Relaxed crystal structures

LaCoB (P4/nmm), relaxed in r2SCAN+rVV10:
{"group": "P4/nmm", "origin": 2, "cell": {"a": 3.573, "c": 8.345}, "sites": [["La", "2c", 0.25, 0.25, 0.2887], ["Co", "2a", 0.75, 0.25, 0], ["B", "2c", 0.25, 0.25, 0.8926]]}

MgRuB (Fddd), relaxed in r2SCAN+rVV10:
{"group": "Fddd", "origin": 2, "cell": {"a": 6.5, "b": 9.309, "c": 10.288}, "sites": [["Mg", "16c", 0, 0, 0], ["Ru", "16g", 0.125, 0.125, 0.4882], ["B", "16f", 0.125, 0.4531, 0.125]]}

MgRuB (P6222), relaxed in r2SCAN+rVV10:
{"group": "P6_222", "cell": {"a": 6.004, "c": 7.702}, "sites": [["Mg", "6h", 0.2626, 0, 0.5], ["Ru", "6f", 0.5, 0, 0.1783], ["B", "6i", 0.3303, 0.6606, 0]]}

MgRuB (P6222), relaxed in r2SCAN+rVV10:
{"group": "P6_222", "cell": {"a": 5.939, "c": 7.942}, "sites": [["Mg", "6h", 0.2489, 0, 0.5], ["B", "6f", 0.5, 0, 0.2237], ["Ru", "6i", 0.3669, 0.7338, 0]]}

NbRuB (Pmma), relaxed in r2SCAN+rVV10:
{"group": "Pmma", "cell": {"a": 10.887, "b": 3.142, "c": 6.358}, "sites": [["Nb", "2e", 0.25, 0, 0.1436], ["Nb", "4i", 0.044, 0, 0.7769], ["Ru", "2f", 0.25, 0.5, 0.7968], ["Ru", "4j", 0.1253, 0.5, 0.4275], ["B", "2e", 0.25, 0, 0.5493], ["B", "4j", 0.0828, 0.5, 0.0495]]}

MoCoB (Pnma), relaxed in r2SCAN+rVV10:
{"group": "Pnma", "cell": {"a": 5.697, "b": 3.218, "c": 6.552}, "sites": [["Mo", "4c", 0.027, 0.25, 0.174], ["Co", "4c", 0.143, 0.25, 0.5578], ["B", "4c", 0.2731, 0.25, 0.8754]]}

RhPdB (Fdd2), relaxed in r2SCAN+rVV10:
{"group": "Fdd2", "cell": {"a": 8.66, "b": 10.057, "c": 6.595}, "sites": [["Rh", "16b", 0.0235, 0.1309, 0], ["Pd", "16b", 0.0809, 0.1176, 0.5756], ["B", "16b", 0.055, 0.2303, 0.2739]]}

RhPdB (P21/m), relaxed in r2SCAN+rVV10:
{"group": "P2_1/m", "cell": {"a": 4.205, "b": 3.308, "c": 5.431, "beta": 107.7}, "sites": [["Rh", "2e", 0.2654, 0.25, 0.0504], ["B", "2e", 0.8253, 0.25, 0.1975], ["Pd", "2e", 0.7332, 0.75, 0.4464]]}

RhPdB (Pmmn), relaxed in r2SCAN+rVV10:
{"group": "Pmmn", "origin": 2, "cell": {"a": 4.163, "b": 3.205, "c": 5.509}, "sites": [["Rh", "2a", 0.25, 0.25, 0.0702], ["B", "2b", 0.25, 0.75, 0.822], ["Pd", "2a", 0.25, 0.25, 0.5742]]}

RuZnB (Fddd), relaxed in r2SCAN+rVV10:
{"group": "Fddd", "origin": 2, "cell": {"a": 6.499, "b": 9.066, "c": 9.873}, "sites": [["Zn", "16c", 0, 0, 0], ["Ru", "16g", 0.125, 0.125, 0.4848], ["B", "16f", 0.125, 0.4474, 0.125]]}
